Relaxed structures from a DFT study of interstitial C at the Σ3 (111)[1-10] symmetric tilt grain boundary in CsCl-type NiAl

They can include metastable forms and reference structures, such as a clean host or a free molecule. Learned potentials proposed many of the starting structures, and made any amorphous part.

A slab (Al64CNi64), relaxed in r2SCAN with the first 20 atoms held:
129
Lattice="8.0999 0 0 4.05 7.0148 0 0 0 38.69" pbc="T T F"
Al 3.035 1.76 18.097
Al 7.085 1.76 18.097
Al 5.06 5.267 18.097
Al 9.11 5.267 18.097
Ni 5.06 2.929 18.69
Ni 9.11 2.929 18.69
Ni 7.085 6.436 18.69
Ni 11.135 6.436 18.69
Al 1.01 0.59 19.867
Al 5.06 0.59 19.867
Al 3.035 4.098 19.867
Al 7.085 4.098 19.867
Ni 5.06 2.929 21.057
Ni 9.11 2.929 21.057
Ni 7.085 6.436 21.057
Ni 11.135 6.436 21.057
Al 3.035 1.76 21.625
Al 7.085 1.76 21.625
Al 5.06 5.267 21.625
Al 9.11 5.267 21.625
Al 2.016 2.334 6.069
C 3.794 1.313 6.195
Al 4.884 2.98 6.486
Al 11.165 6.409 6.525
Al 6.945 6.549 6.486
Ni 5.13 0.54 7.324
Ni 0.9 0.625 7.398
Ni 2.937 4.159 7.396
Ni 6.895 4.196 7.365
Al 7.045 1.837 8.015
Al 9.012 5.249 8.014
Al 4.97 5.306 8.081
Al 3.083 1.723 8.261
Ni 9.091 2.93 8.772
Ni 5.05 2.988 8.985
Ni 7.017 6.401 8.985
Ni 11.045 6.476 8.951
Al 0.977 0.612 9.787
Al 5.034 0.598 9.79
Al 2.993 4.102 9.784
Al 7.087 4.087 9.775
Ni 7.065 1.764 10.578
Ni 5.037 5.272 10.596
Ni 9.089 5.27 10.574
Ni 3.04 1.749 10.664
Al 5.06 2.935 11.44
Al 9.094 2.93 11.378
Al 7.072 6.422 11.44
Al 11.112 6.442 11.416
Ni 0.999 0.59 12.247
Ni 3.026 4.098 12.246
Ni 5.044 0.594 12.282
Ni 7.095 4.086 12.265
Al 3.021 1.762 13.105
Al 7.077 1.76 13.082
Al 5.053 5.265 13.086
Al 9.101 5.265 13.08
Ni 5.054 2.929 13.901
Ni 9.095 2.933 13.877
Ni 7.076 6.433 13.901
Ni 11.119 6.438 13.867
Al 0.998 0.591 14.743
Al 3.025 4.101 14.742
Al 7.079 4.097 14.748
Al 5.054 0.589 14.753
Ni 3.025 1.761 15.573
Ni 7.076 1.759 15.58
Ni 5.054 5.265 15.569
Ni 9.102 5.268 15.579
Al 5.053 2.93 16.345
Al 9.106 2.928 16.338
Al 7.077 6.436 16.344
Al 11.133 6.434 16.335
Ni 1.007 0.592 17.279
Ni 5.062 0.588 17.281
Ni 3.032 4.099 17.278
Ni 7.086 4.097 17.284
Ni 1.01 0.589 22.46
Ni 5.06 0.589 22.461
Ni 3.035 4.097 22.461
Ni 7.085 4.097 22.461
Al 5.06 2.926 23.397
Al 9.11 2.926 23.397
Al 7.085 6.433 23.397
Al 11.135 6.433 23.397
Ni 3.035 1.756 24.157
Ni 7.085 1.756 24.157
Ni 5.06 5.263 24.157
Ni 9.11 5.263 24.157
Al 1.01 0.586 24.991
Al 5.06 0.586 24.99
Al 3.035 4.094 24.991
Al 7.085 4.094 24.991
Ni 5.06 2.925 25.845
Ni 9.11 2.925 25.845
Ni 7.085 6.433 25.845
Ni 11.135 6.433 25.846
Al 3.035 1.755 26.653
Al 7.085 1.755 26.653
Al 5.06 5.262 26.653
Al 9.11 5.262 26.653
Ni 1.01 0.585 27.468
Ni 5.06 0.585 27.467
Ni 3.035 4.092 27.468
Ni 7.085 4.092 27.468
Al 5.06 2.924 28.331
Al 9.11 2.924 28.331
Al 7.085 6.431 28.331
Al 11.135 6.431 28.331
Ni 3.035 1.754 29.137
Ni 7.085 1.754 29.137
Ni 5.06 5.261 29.136
Ni 9.11 5.261 29.136
Al 1.01 0.585 29.917
Al 5.06 0.585 29.916
Al 3.035 4.093 29.917
Al 7.085 4.093 29.917
Ni 5.06 2.923 30.858
Ni 9.11 2.923 30.858
Ni 7.085 6.43 30.858
Ni 11.135 6.43 30.858
Al 3.035 1.754 31.673
Al 7.085 1.754 31.673
Al 5.06 5.261 31.673
Al 9.11 5.261 31.673
Ni 1.01 0.584 32.184
Ni 5.06 0.584 32.184
Ni 3.035 4.092 32.184
Ni 7.085 4.092 32.184
